Relaxed structures from a DFT study of H2 adsorbed on Mo(110)

They can include metastable forms and reference structures, such as a clean host or a free molecule. Learned potentials proposed many of the starting structures, and made any amorphous part.

A slab (H2Mo64), relaxed in rev-vdW-DF2 with the first 32 atoms held:
66
Lattice="10.9074 0 0 -3.6358 10.2836 0 0 0 25" pbc="T T F"
Mo 0 0 6
Mo 2.727 0 6
Mo 5.454 0 6
Mo 8.181 0 6
Mo -0.909 2.571 6
Mo 1.818 2.571 6
Mo 4.545 2.571 6
Mo 7.272 2.571 6
Mo -1.818 5.142 6
Mo 0.909 5.142 6
Mo 3.636 5.142 6
Mo 6.363 5.142 6
Mo -2.727 7.713 6
Mo 0 7.713 6
Mo 2.727 7.713 6
Mo 5.454 7.713 6
Mo 0.909 1.285 8.226
Mo 3.636 1.285 8.226
Mo 6.363 1.285 8.226
Mo 9.089 1.285 8.226
Mo 0 3.856 8.226
Mo 2.727 3.856 8.226
Mo 5.454 3.856 8.226
Mo 8.181 3.856 8.226
Mo -0.909 6.427 8.226
Mo 1.818 6.427 8.226
Mo 4.545 6.427 8.226
Mo 7.272 6.427 8.226
Mo -1.818 8.998 8.226
Mo 0.909 8.998 8.226
Mo 3.636 8.998 8.226
Mo 6.363 8.998 8.226
Mo 7.277 2.578 10.45
Mo 1.813 10.276 10.45
Mo -0.002 0.002 10.46
Mo 2.724 0.002 10.465
Mo 8.176 0.003 10.466
Mo -0.906 2.569 10.465
Mo 1.819 2.569 10.46
Mo 4.549 2.568 10.466
Mo 0.909 5.142 10.465
Mo 3.638 5.141 10.46
Mo 6.36 5.144 10.465
Mo 9.088 5.14 10.469
Mo -2.727 7.713 10.465
Mo 0.002 7.715 10.469
Mo 2.73 7.71 10.465
Mo 5.452 7.714 10.46
Mo 0.909 1.285 12.607
Mo 3.615 1.288 12.599
Mo 9.11 1.283 12.599
Mo 0.004 3.857 12.598
Mo 2.725 3.858 12.598
Mo 5.444 3.875 12.599
Mo 8.185 3.862 12.591
Mo -0.909 6.427 12.609
Mo 1.818 6.424 12.598
Mo 4.545 6.427 12.607
Mo 7.271 6.431 12.598
Mo -1.821 8.997 12.598
Mo 0.905 8.992 12.592
Mo 3.645 8.98 12.599
Mo 6.365 8.996 12.598
Mo 6.363 1.286 12.653
H 6.725 1.043 14.504
H 6.013 1.545 14.504

A slab (H2Mo64), relaxed in rev-vdW-DF2 with the first 32 atoms held:
66
Lattice="10.9074 0 0 -3.6358 10.2836 0 0 0 25" pbc="T T F"
Mo 0 0 6
Mo 2.727 0 6
Mo 5.454 0 6
Mo 8.181 0 6
Mo -0.909 2.571 6
Mo 1.818 2.571 6
Mo 4.545 2.571 6
Mo 7.272 2.571 6
Mo -1.818 5.142 6
Mo 0.909 5.142 6
Mo 3.636 5.142 6
Mo 6.363 5.142 6
Mo -2.727 7.713 6
Mo 0 7.713 6
Mo 2.727 7.713 6
Mo 5.454 7.713 6
Mo 0.909 1.285 8.226
Mo 3.636 1.285 8.226
Mo 6.363 1.285 8.226
Mo 9.089 1.285 8.226
Mo 0 3.856 8.226
Mo 2.727 3.856 8.226
Mo 5.454 3.856 8.226
Mo 8.181 3.856 8.226
Mo -0.909 6.427 8.226
Mo 1.818 6.427 8.226
Mo 4.545 6.427 8.226
Mo 7.272 6.427 8.226
Mo -1.818 8.998 8.226
Mo 0.909 8.998 8.226
Mo 3.636 8.998 8.226
Mo 6.363 8.998 8.226
Mo 2.732 0.007 10.45
Mo 8.175 7.705 10.45
Mo -0.907 2.57 10.46
Mo 1.815 2.574 10.465
Mo 4.543 2.569 10.469
Mo 7.272 2.571 10.465
Mo -1.815 5.139 10.465
Mo 0.907 5.143 10.46
Mo 3.635 5.142 10.465
Mo 6.364 5.144 10.469
Mo -0.005 7.715 10.466
Mo 2.725 7.715 10.46
Mo 5.45 7.714 10.465
Mo -3.631 10.28 10.466
Mo 1.821 10.282 10.465
Mo 4.547 10.282 10.46
Mo 0.9 1.304 12.6
Mo 3.64 1.291 12.591
Mo 6.366 1.287 12.598
Mo 9.087 1.287 12.598
Mo 0 3.856 12.607
Mo 2.727 3.861 12.598
Mo 5.454 3.856 12.609
Mo 8.181 3.853 12.598
Mo -0.899 6.409 12.599
Mo 1.82 6.426 12.598
Mo 4.542 6.427 12.598
Mo 7.267 6.421 12.591
Mo 0.93 8.996 12.6
Mo 3.636 8.998 12.607
Mo 6.342 9.001 12.599
Mo -1.818 8.998 12.653
H -1.462 8.747 14.503
H -2.175 9.248 14.504

A slab (H2Mo64), relaxed in rev-vdW-DF2 with the first 32 atoms held:
66
Lattice="10.9074 0 0 -3.6358 10.2836 0 0 0 25" pbc="T T F"
Mo 0 0 6
Mo 2.727 0 6
Mo 5.454 0 6
Mo 8.181 0 6
Mo -0.909 2.571 6
Mo 1.818 2.571 6
Mo 4.545 2.571 6
Mo 7.272 2.571 6
Mo -1.818 5.142 6
Mo 0.909 5.142 6
Mo 3.636 5.142 6
Mo 6.363 5.142 6
Mo -2.727 7.713 6
Mo 0 7.713 6
Mo 2.727 7.713 6
Mo 5.454 7.713 6
Mo 0.909 1.285 8.226
Mo 3.636 1.285 8.226
Mo 6.363 1.285 8.226
Mo 9.089 1.285 8.226
Mo 0 3.856 8.226
Mo 2.727 3.856 8.226
Mo 5.454 3.856 8.226
Mo 8.181 3.856 8.226
Mo -0.909 6.427 8.226
Mo 1.818 6.427 8.226
Mo 4.545 6.427 8.226
Mo 7.272 6.427 8.226
Mo -1.818 8.998 8.226
Mo 0.909 8.998 8.226
Mo 3.636 8.998 8.226
Mo 6.363 8.998 8.226
Mo 0 0 10.463
Mo 2.727 0 10.463
Mo 5.454 0 10.463
Mo 8.181 0 10.463
Mo -0.909 2.571 10.463
Mo 1.818 2.571 10.463
Mo 4.545 2.571 10.463
Mo 7.271 2.571 10.463
Mo -1.818 5.142 10.463
Mo 0.909 5.142 10.463
Mo 3.636 5.142 10.463
Mo 6.363 5.142 10.463
Mo -2.727 7.713 10.463
Mo 0 7.713 10.463
Mo 2.727 7.713 10.463
Mo 5.454 7.713 10.463
Mo 0.909 1.285 12.598
Mo 3.636 1.286 12.598
Mo 6.362 1.285 12.598
Mo 9.089 1.285 12.598
Mo 0 3.856 12.598
Mo 2.727 3.856 12.598
Mo 5.454 3.857 12.598
Mo 8.18 3.857 12.598
Mo -0.909 6.427 12.598
Mo 1.818 6.427 12.598
Mo 4.545 6.427 12.598
Mo 7.272 6.427 12.598
Mo -1.818 8.998 12.598
Mo 0.909 8.998 12.598
Mo 3.636 8.998 12.598
Mo 6.363 8.998 12.597
H 8.749 0.16 16.105
H 8.832 0.287 16.842
